Relaxed crystal structures

Pd5ZnI (P4/mmm), relaxed in r2SCAN:
{"group": "P4/mmm", "cell": {"a": 4.012, "c": 7.531}, "sites": [["Pd", "1a", 0, 0, 0], ["Pd", "4i", 0, 0.5, 0.239], ["Zn", "1c", 0.5, 0.5, 0], ["I", "1b", 0, 0, 0.5]]}

KPt4Zn2 (P4/mmm), relaxed in r2SCAN:
{"group": "P4/mmm", "cell": {"a": 3.867, "c": 9.162}, "sites": [["Zn", "1a", 0, 0, 0], ["Pt", "4i", 0, 0.5, 0.1957], ["Zn", "1c", 0.5, 0.5, 0], ["K", "1b", 0, 0, 0.5]]}

KPt2Zn4 (P4/mmm), relaxed in r2SCAN:
{"group": "P4/mmm", "cell": {"a": 3.93, "c": 9.623}, "sites": [["Pt", "1a", 0, 0, 0], ["Zn", "4i", 0, 0.5, 0.1851], ["Pt", "1c", 0.5, 0.5, 0], ["K", "1b", 0, 0, 0.5]]}

KNiZnGa4 (P4/mmm), relaxed in r2SCAN:
{"group": "P4/mmm", "cell": {"a": 3.784, "c": 9.715}, "sites": [["Ni", "1a", 0, 0, 0], ["Ga", "4i", 0, 0.5, 0.1954], ["Zn", "1c", 0.5, 0.5, 0], ["K", "1b", 0, 0, 0.5]]}

KNi2Ga4 (P4/mmm), relaxed in r2SCAN:
{"group": "P4/mmm", "cell": {"a": 3.791, "c": 9.414}, "sites": [["Ni", "1a", 0, 0, 0], ["Ga", "4i", 0, 0.5, 0.1807], ["Ni", "1c", 0.5, 0.5, 0], ["K", "1b", 0, 0, 0.5]]}

Pt5ZnSe (P4/mmm), relaxed in r2SCAN:
{"group": "P4/mmm", "cell": {"a": 3.918, "c": 7.32}, "sites": [["Pt", "1a", 0, 0, 0], ["Pt", "4i", 0, 0.5, 0.2639], ["Zn", "1c", 0.5, 0.5, 0], ["Se", "1b", 0, 0, 0.5]]}

Pd4ZnAlI (P4/mmm), relaxed in r2SCAN:
{"group": "P4/mmm", "cell": {"a": 4.113, "c": 7.473}, "sites": [["Zn", "1a", 0, 0, 0], ["Pd", "4i", 0, 0.5, 0.204], ["Al", "1c", 0.5, 0.5, 0], ["I", "1b", 0, 0, 0.5]]}

RhPd4ZnI (P4/mmm), relaxed in r2SCAN:
{"group": "P4/mmm", "cell": {"a": 3.924, "c": 7.859}, "sites": [["Rh", "1a", 0, 0, 0], ["Pd", "4i", 0, 0.5, 0.2322], ["Zn", "1c", 0.5, 0.5, 0], ["I", "1b", 0, 0, 0.5]]}

Hf2Hg4Zn (P4/mmm), relaxed in r2SCAN:
{"group": "P4/mmm", "cell": {"a": 4.492, "c": 7.258}, "sites": [["Hf", "1a", 0, 0, 0], ["Hg", "4i", 0, 0.5, 0.2825], ["Hf", "1c", 0.5, 0.5, 0], ["Zn", "1b", 0, 0, 0.5]]}

Sc2Hg4Zn (P4/mmm), relaxed in PBEsol:
{"group": "P4/mmm", "cell": {"a": 4.587, "c": 6.924}, "sites": [["Sc", "1a", 0, 0, 0], ["Hg", "4i", 0, 0.5, 0.2793], ["Sc", "1c", 0.5, 0.5, 0], ["Zn", "1b", 0, 0, 0.5]]}

Pd4AgZnI (P4/mmm), relaxed in r2SCAN:
{"group": "P4/mmm", "cell": {"a": 4.065, "c": 7.625}, "sites": [["Ag", "1a", 0, 0, 0], ["Pd", "4i", 0, 0.5, 0.2338], ["Zn", "1c", 0.5, 0.5, 0], ["I", "1b", 0, 0, 0.5]]}

HfZnGa5 (P4/mmm), relaxed in r2SCAN:
{"group": "P4/mmm", "cell": {"a": 3.903, "c": 8.006}, "sites": [["Hf", "1a", 0, 0, 0], ["Ga", "4i", 0, 0.5, 0.2763], ["Ga", "1c", 0.5, 0.5, 0], ["Zn", "1b", 0, 0, 0.5]]}

Pd5ZnI (P4/mmm), relaxed in PBEsol:
{"group": "P4/mmm", "cell": {"a": 3.952, "c": 7.498}, "sites": [["Pd", "1a", 0, 0, 0], ["Pd", "4i", 0, 0.5, 0.2434], ["Zn", "1c", 0.5, 0.5, 0], ["I", "1b", 0, 0, 0.5]]}

Pd5ZnI (P4/mmm), relaxed in r2SCAN:
{"group": "P4/mmm", "cell": {"a": 3.852, "c": 8.309}, "sites": [["Zn", "1a", 0, 0, 0], ["Pd", "4i", 0, 0.5, 0.2363], ["Pd", "1c", 0.5, 0.5, 0], ["I", "1b", 0, 0, 0.5]]}

Pd4PtZnI (P4/mmm), relaxed in r2SCAN:
{"group": "P4/mmm", "cell": {"a": 4.003, "c": 7.628}, "sites": [["Pt", "1a", 0, 0, 0], ["Pd", "4i", 0, 0.5, 0.2378], ["Zn", "1c", 0.5, 0.5, 0], ["I", "1b", 0, 0, 0.5]]}
